Relaxed structures from a DFT study of an O vacancy near the interface of SiO2 on Si(111)

They can include metastable forms and reference structures, such as a clean host or a free molecule. Learned potentials proposed many of the starting structures, and made any amorphous part.

A periodic cell (H12O169Si364), relaxed in HSE06:
545
Lattice="11.5491 13.3358 0 -11.5491 13.3358 0 -0.2515 0.7446 30.4363" pbc="T T T"
Si -1.971 3.609 0.545
Si 7.622 13.549 0.646
Si -2.012 16.955 0.566
Si -0.067 0.304 0.716
Si 0.021 6.919 0.74
Si -5.957 10.348 0.682
Si -1.969 10.271 0.682
Si 1.848 10.287 0.746
Si 5.601 10.345 0.704
Si -3.955 13.553 0.662
Si -0.104 13.615 0.713
Si 0.026 20.234 0.732
Si 3.756 20.265 0.736
Si -1.99 23.576 0.664
Si 1.843 23.618 0.743
Si 1.984 3.518 0.778
Si 3.759 6.96 0.751
Si -7.829 13.73 0.785
Si 3.777 13.73 0.801
Si 1.962 16.793 0.751
Si -5.869 16.94 0.833
Si 5.685 16.938 0.832
Si -3.932 6.859 0.851
Si -3.927 20.213 0.872
Si -3.967 9.178 1.348
Si 7.577 9.181 1.397
Si 9.562 12.475 1.436
Si -3.901 15.807 1.418
Si -0.086 15.846 1.441
Si 7.667 15.808 1.39
Si -0.056 2.526 1.463
Si -1.935 5.801 1.472
Si 1.897 5.766 1.514
Si -7.799 9.154 1.517
Si -0.064 9.152 1.502
Si 3.753 9.172 1.542
Si -9.707 12.508 1.504
Si -5.903 12.542 1.49
Si -2.017 12.484 1.48
Si 1.852 12.526 1.467
Si 5.683 12.537 1.505
Si -1.938 19.141 1.487
Si 1.897 19.059 1.489
Si -0.069 22.473 1.482
Si -5.884 19.163 1.582
Si 5.665 19.157 1.587
Si -7.721 15.842 1.759
Si 3.829 15.843 1.762
Si -3.936 9.164 3.75
Si -0.066 2.504 3.834
Si -1.962 5.803 3.831
Si -0.075 9.148 3.85
Si 7.612 9.165 3.783
Si -5.869 12.504 3.849
Si -2.006 12.486 3.834
Si 1.848 12.502 3.833
Si 9.556 12.482 3.805
Si -3.903 15.81 3.801
Si -0.076 15.832 3.82
Si 7.656 15.812 3.781
Si -1.964 19.137 3.842
Si -0.078 22.478 3.835
Si 1.873 5.792 3.87
Si -7.776 9.152 3.863
Si 3.775 9.161 3.883
Si -9.704 12.494 3.858
Si 5.695 12.504 3.86
Si 1.872 19.112 3.851
Si -5.865 19.162 3.914
Si 5.686 19.16 3.916
Si -7.752 15.822 4.048
Si 3.795 15.826 4.049
Si -3.903 4.7 4.596
Si -2.017 8.043 4.589
Si 1.85 8.029 4.628
Si -5.836 8.062 4.631
Si 5.709 8.061 4.645
Si -7.783 11.379 4.645
Si -3.935 11.37 4.597
Si -0.075 11.379 4.615
Si 3.768 11.392 4.644
Si 7.629 11.377 4.604
Si -1.99 14.708 4.617
Si 9.565 14.705 4.603
Si -3.908 18.037 4.604
Si -0.058 18.033 4.65
Si -2.013 21.377 4.599
Si 1.848 21.354 4.608
Si -0.08 24.705 4.617
Si -0.057 4.706 4.656
Si 3.781 4.722 4.728
Si -9.717 14.704 4.675
Si -5.803 14.701 4.681
Si 1.828 14.706 4.666
Si 5.753 14.708 4.671
Si 3.78 18.06 4.728
Si -3.907 4.708 6.956
Si -0.064 4.708 7.001
Si -2.007 8.042 6.962
Si 1.853 8.034 6.977
Si -5.837 8.056 6.986
Si 5.711 8.055 6.997
Si -7.777 11.376 7.002
Si -3.923 11.365 6.962
Si -0.079 11.375 6.971
Si 3.772 11.383 7.001
Si 7.633 11.369 6.967
Si -9.714 14.699 7.026
Si -5.821 14.697 7.022
Si -1.995 14.707 6.977
Si 1.834 14.7 7.02
Si 5.732 14.701 7.015
Si 9.556 14.704 6.967
Si -3.91 18.045 6.962
Si -0.063 18.04 6.997
Si -2.005 21.376 6.97
Si 1.852 21.365 6.963
Si -0.082 24.706 6.972
Si 3.781 4.715 7.054
Si 3.781 18.052 7.052
Si -0.091 0.246 7.787
Si -1.994 3.594 7.75
Si 1.851 3.593 7.793
Si -3.922 6.928 7.767
Si -0.074 6.938 7.761
Si 3.783 6.945 7.781
Si -5.843 10.272 7.777
Si -1.998 10.262 7.761
Si 1.839 10.256 7.755
Si 5.707 10.277 7.774
Si -7.768 13.599 7.792
Si -3.904 13.577 7.774
Si -0.09 13.585 7.79
Si 3.783 13.606 7.787
Si 7.647 13.581 7.774
Si -5.822 16.932 7.766
Si -1.995 16.932 7.755
Si 1.851 16.928 7.792
Si 5.729 16.934 7.762
Si -3.922 20.264 7.774
Si -0.071 20.27 7.76
Si 3.783 20.282 7.774
Si -1.997 23.595 7.77
Si 1.837 23.586 7.75
Si -1.996 3.599 10.098
Si 1.852 3.595 10.136
Si -3.924 6.933 10.132
Si -0.062 6.937 10.118
Si 3.783 6.933 10.124
Si 1.831 10.245 10.107
Si -5.843 10.269 10.132
Si -1.995 10.265 10.128
Si 5.707 10.272 10.13
Si -3.916 13.576 10.124
Si -0.096 13.582 10.145
Si 7.635 13.578 10.124
Si 11.452 13.58 10.144
Si -5.816 16.931 10.108
Si -1.996 16.937 10.102
Si 1.853 16.931 10.136
Si 5.734 16.932 10.104
Si -3.924 20.267 10.138
Si -0.061 20.271 10.118
Si 3.782 20.27 10.119
Si -1.994 23.6 10.135
Si 1.829 23.577 10.104
Si -7.771 13.599 10.155
Si 3.78 13.603 10.151
Si -0.087 2.482 10.883
Si -1.985 5.827 10.881
Si 1.864 5.818 10.911
Si -0.087 9.143 10.944
Si -7.782 9.157 10.877
Si -3.913 9.162 10.915
Si 3.769 9.158 10.878
Si -9.71 12.457 10.884
Si -5.84 12.484 10.936
Si 1.842 12.461 10.883
Si 5.71 12.486 10.933
Si -7.746 15.85 10.888
Si -3.899 15.8 10.886
Si -0.086 15.819 10.885
Si 7.649 15.801 10.886
Si 3.805 15.852 10.888
Si -5.854 19.141 10.911
Si 5.695 19.143 10.906
Si -1.983 19.163 10.886
Si 1.865 19.155 10.912
Si -3.915 22.497 10.918
Si -0.086 22.476 10.947
Si -2.018 12.476 10.96
Si 9.531 12.475 10.962
Si -0.082 2.483 13.223
Si -1.97 5.831 13.226
Si 3.762 9.152 13.216
Si -9.721 12.44 13.228
Si 1.831 12.443 13.226
Si -3.885 15.796 13.232
Si -0.081 15.82 13.224
Si 7.663 15.796 13.232
Si -7.731 15.876 13.232
Si 3.819 15.878 13.232
Si -1.968 19.167 13.232
Si 3.76 22.488 13.215
Si 1.876 5.815 13.269
Si -0.102 9.132 13.32
Si -3.91 9.165 13.275
Si -5.845 12.485 13.3
Si -2.045 12.484 13.332
Si 5.704 12.487 13.297
Si 9.503 12.482 13.334
Si -5.862 19.129 13.268
Si 5.687 19.131 13.264
Si 1.876 19.153 13.272
Si -3.912 22.5 13.277
Si -0.102 22.466 13.325
Si -9.661 14.705 13.832
Si 1.889 14.707 13.832
Si -3.887 4.695 13.927
Si -5.854 8.043 13.94
Si 5.695 8.041 13.945
Si -3.885 18.029 13.933
Si -0.056 4.702 14.011
Si 1.866 8.033 14.046
Si -7.783 11.355 14.022
Si 3.768 11.357 14.022
Si -5.83 14.738 14.019
Si 5.719 14.738 14.021
Si -0.054 18.037 14.017
Si -2.037 8.011 14.13
Si -0.117 11.372 14.064
Si -1.973 14.721 14.11
Si 9.575 14.72 14.11
Si -2.039 21.347 14.135
Si 1.866 21.371 14.054
Si -0.119 24.704 14.072
Si -3.959 11.353 14.181
Si 7.588 11.352 14.18
Si -7.78 18.062 14.178
Si 3.77 18.065 14.176
Si -9.62 14.68 16.113
Si 1.931 14.682 16.113
Si -3.862 17.991 16.246
Si 7.686 17.993 16.24
Si -5.86 8.04 16.255
Si 5.689 8.036 16.26
Si -0.026 4.712 16.355
Si 1.875 8.032 16.398
Si -7.818 11.338 16.367
Si 3.734 11.341 16.368
Si -0.176 11.364 16.42
Si -5.833 14.746 16.361
Si 5.716 14.746 16.363
Si -0.023 18.045 16.362
Si 1.875 21.373 16.408
Si -0.181 24.695 16.431
Si -2.077 7.945 16.525
Si -1.94 14.742 16.5
Si 9.606 14.74 16.499
Si -2.08 21.279 16.532
Si -4.005 11.33 16.599
Si 7.538 11.328 16.596
Si -7.781 18.068 16.621
Si 3.769 18.072 16.618
Si -7.748 13.58 17.015
Si 3.799 13.583 17.022
Si 1.81 3.454 17.134
Si 1.762 10.27 17.087
Si -11.475 13.622 17.056
Si 0.077 13.625 17.058
Si 1.817 16.788 17.14
Si 5.795 16.979 17.149
Si 1.76 23.61 17.105
Si -1.937 3.676 17.219
Si -4.105 6.788 17.151
Si -0.043 6.923 17.165
Si -3.935 13.641 17.159
Si 7.613 13.637 17.161
Si -5.753 16.976 17.155
Si -1.935 17.012 17.228
Si -4.107 20.119 17.161
Si -0.043 20.258 17.164
Si 3.849 7.049 17.3
Si 5.553 10.149 17.269
Si -5.993 10.153 17.267
Si -2.06 10.167 17.299
Si 3.853 20.389 17.301
Si -2.072 23.5 17.309
H -7.8 13.612 18.493
H 3.74 13.622 18.501
O -10.984 13.797 18.63
O 0.567 13.799 18.632
O 1.504 3.01 18.711
O -4.649 6.467 18.7
O 1.643 10.295 18.717
O 1.533 16.337 18.718
O -4.65 19.794 18.71
O 1.643 23.646 18.737
O 7.436 13.845 18.785
O -4.111 13.861 18.783
O -5.419 17.211 18.763
O 6.125 17.218 18.757
O -1.826 3.91 18.855
O 4.135 7.437 18.903
O -6.301 9.847 18.879
O 5.245 9.84 18.882
O -1.997 9.964 18.946
O -1.824 17.246 18.866
O 4.144 20.779 18.903
O -2.038 23.299 18.956
Si 0.171 6.813 19.495
Si -10.335 14.978 19.53
Si 1.212 14.976 19.538
Si 0.17 20.148 19.492
Si 6.552 18.511 19.645
Si -4.993 18.501 19.655
Si -7.001 8.726 19.848
Si 4.539 8.72 19.848
H 1.217 5.835 19.869
H 1.209 19.163 19.867
O -1.286 6.259 20.039
O -1.291 19.603 20.035
O 0.607 8.274 20.105
Si 1.615 9.553 20.141
O -3.566 11.68 20.091
O 7.972 11.686 20.14
Si -3.5 13.286 20.144
O 0.613 21.608 20.097
Si -2.032 4.815 20.192
Si 8.031 13.293 20.163
O -8.962 14.478 20.22
Si -2.026 18.155 20.202
Si 1.62 22.886 20.154
O -1.983 13.784 20.318
O 9.544 13.802 20.34
O 2.555 14.452 20.266
O -3.622 4.911 20.444
Si -2.64 10.387 20.366
Si -2.661 23.716 20.387
O 3.142 9.187 20.512
O -3.618 18.242 20.459
O 3.151 22.523 20.515
O 0.158 1.885 20.719
O 0.141 15.244 20.71
O -6.233 18.685 20.694
O 5.314 18.704 20.682
O -3.552 9.242 21.034
O -6.005 8.496 21.129
O 5.526 8.481 21.132
O -3.575 22.574 21.063
O 1.118 10.639 21.215
O 1.12 23.946 21.253
O -1.492 10.725 21.427
O -4.309 13.827 21.395
O 7.192 13.855 21.386
Si -0.895 14.226 21.418
Si 10.658 14.214 21.425
O -1.493 24.027 21.433
O -1.433 4.127 21.502
O -6.733 14.768 21.52
O -1.407 17.487 21.514
O 4.759 14.769 21.57
Si -8.332 14.831 21.654
Si 3.161 14.826 21.708
O -0.138 12.899 21.927
O -0.146 26.208 21.907
Si -4.817 9.153 22.04
Si -0.11 11.289 22.012
Si -0.121 24.602 22.028
Si 6.7 9.144 22.057
O -8.812 16.309 22.118
O 2.682 16.314 22.143
Si -6.367 18.817 22.303
Si 5.197 18.837 22.293
Si -5.482 14.233 22.379
Si 6.028 14.23 22.394
O 1.385 6.803 22.611
O -5.213 10.615 22.609
O 6.293 10.604 22.619
O -1.528 15.104 22.628
O 10.047 15.093 22.646
O 1.404 20.167 22.574
O -4.899 6.074 22.682
O -4.925 19.399 22.712
O 3.934 6.417 22.776
O -8.833 13.775 22.779
O 3.95 19.769 22.775
Si -1.115 3.329 22.851
O 2.642 13.795 22.851
Si -1.141 16.671 22.866
H 0.616 20.571 22.936
H 0.607 7.217 22.984
O -6.443 17.42 23.113
O 5.125 17.434 23.093
O 0.429 3.453 23.204
O -5.942 12.984 23.264
O 5.581 12.97 23.265
O 0.388 16.78 23.289
O -4.405 8.385 23.425
O 6.602 15.332 23.407
O -4.911 15.353 23.376
Si 1.986 3.383 23.499
O 0.021 10.839 23.542
Si 1.959 16.738 23.537
O -4.463 21.716 23.452
Si 2.548 6.323 23.631
Si 2.551 19.688 23.612
O -0.022 24.17 23.567
Si -5.494 11.574 23.872
Si 6.035 11.568 23.882
Si -4.497 6.88 24.005
Si -4.547 20.213 24.037
O -1.857 3.99 24.106
O 2.445 4.787 24.089
O -1.943 17.316 24.093
O 2.424 18.158 24.08
Si -5.568 16.576 24.175
Si 5.999 16.606 24.166
Si -9.251 14.013 24.326
Si 2.263 14.054 24.411
O -10.763 13.509 24.534
O -3.108 6.305 24.638
O -9.236 15.597 24.615
O 0.75 13.6 24.681
O 2.332 15.643 24.664
O -3.151 19.644 24.652
O -6.725 11.055 24.772
O 4.817 11.071 24.809
O 7.233 17.385 24.825
O -4.217 11.767 24.863
O 7.329 11.763 24.85
H -1.694 13.108 24.891
O -4.383 17.387 24.889
O 2.299 24.207 24.929
O 2.369 7.129 25.032
Si 0.722 10.58 24.96
O 2.299 10.888 24.965
O 5.82 19.975 25.048
O 2.355 20.508 25.004
Si 0.711 23.939 24.973
Si -2.886 4.738 25.069
Si -2.939 18.077 25.079
O -5.766 19.966 25.097
O 0.59 9.017 25.286
O -8.234 13.239 25.313
O -6.554 16.059 25.345
O 0.563 22.383 25.329
O 3.304 13.261 25.356
H 9.976 13.479 25.405
O 5.035 16.19 25.391
Si -8 11.656 25.556
Si 3.544 11.679 25.592
Si -0.439 13.059 25.637
Si -0.195 26.507 25.78
O -0.002 11.54 26.037
Si 1.468 7.937 26.102
Si 1.455 21.283 26.099
O 0.046 24.923 26.071
Si 7.54 11.985 26.443
Si -4.029 11.987 26.459
O -2.406 4.606 26.608
O -2.432 17.972 26.608
Si 5.738 19.635 26.632
Si -5.886 19.53 26.66
O 7.529 13.55 26.83
O -2.625 11.322 26.92
O 8.936 11.297 26.888
O -4.083 13.55 26.855
Si -6.619 16.473 26.907
Si 5.125 16.61 26.947
O 0.338 7.143 26.971
O -0.576 13.947 26.966
O -11.269 14.034 27.048
O -6.002 17.964 27.005
O 5.798 18.079 27.033
O 0.336 20.458 26.957
O -4.512 7.063 27.165
O 2.46 8.605 27.194
O -7.79 11.453 27.15
O 3.764 11.472 27.185
O 2.451 21.924 27.203
O 4.343 6.819 27.305
O -5.198 11.241 27.253
O 6.364 11.285 27.268
O -4.517 20.109 27.252
O 4.361 20.162 27.251
O -8.119 16.436 27.493
O 3.677 16.638 27.632
O -0.484 3.163 27.743
O 6.023 15.536 27.735
O -0.929 9.384 27.792
O -5.742 15.422 27.758
O 8.629 15.672 27.792
O -3.17 15.79 27.784
O -0.666 16.445 27.835
O -0.945 22.681 27.793
Si -2.018 3.66 27.871
O 1.565 15.142 27.92
Si -2.166 17.031 27.899
Si 3.751 8.112 28.035
O -6.685 9.241 28.044
O 4.888 9.248 28.009
Si -6.548 10.843 27.997
Si 5.019 10.852 28.005
Si -4.32 14.699 27.967
Si 7.373 14.698 27.954
Si 3.747 21.422 28.027
O -3.525 22.49 28.041
Si -2.294 23.548 28.039
O -2.083 7.061 28.101
Si -0.647 7.801 28.083
Si -2.242 10.289 28.101
Si -0.027 14.979 28.06
O -2.075 20.345 28.114
Si -0.649 21.1 28.079
Si 0.367 1.84 28.18
Si -3.577 7.643 28.306
O -3.477 9.252 28.275
Si -3.588 20.894 28.271
Si -9.067 15.98 28.726
Si 2.698 15.972 28.712
O -2.232 4.369 29.319
O -2.355 17.749 29.343
O 7.345 14.084 29.444
O -0.293 1.156 29.507
O 0.003 7.637 29.544
O 3.375 7.743 29.548
O -2.067 11.11 29.476
O 5.079 11.344 29.531
O -6.491 11.371 29.512
O -4.252 14.097 29.461
O -0.423 14.384 29.506
O 0.011 20.942 29.537
O 3.385 21.003 29.531
O -2.199 24.322 29.451
O 2.091 3.971 29.618
O -8.257 14.866 29.618
O 3.494 14.896 29.636
O 2.004 17.155 29.595
O -4.266 7.226 29.686
H 1.618 10.996 29.691
O -4.248 20.638 29.702
H 1.61 24.358 29.688
H -6.269 17.688 29.788
H 5.267 17.703 29.79
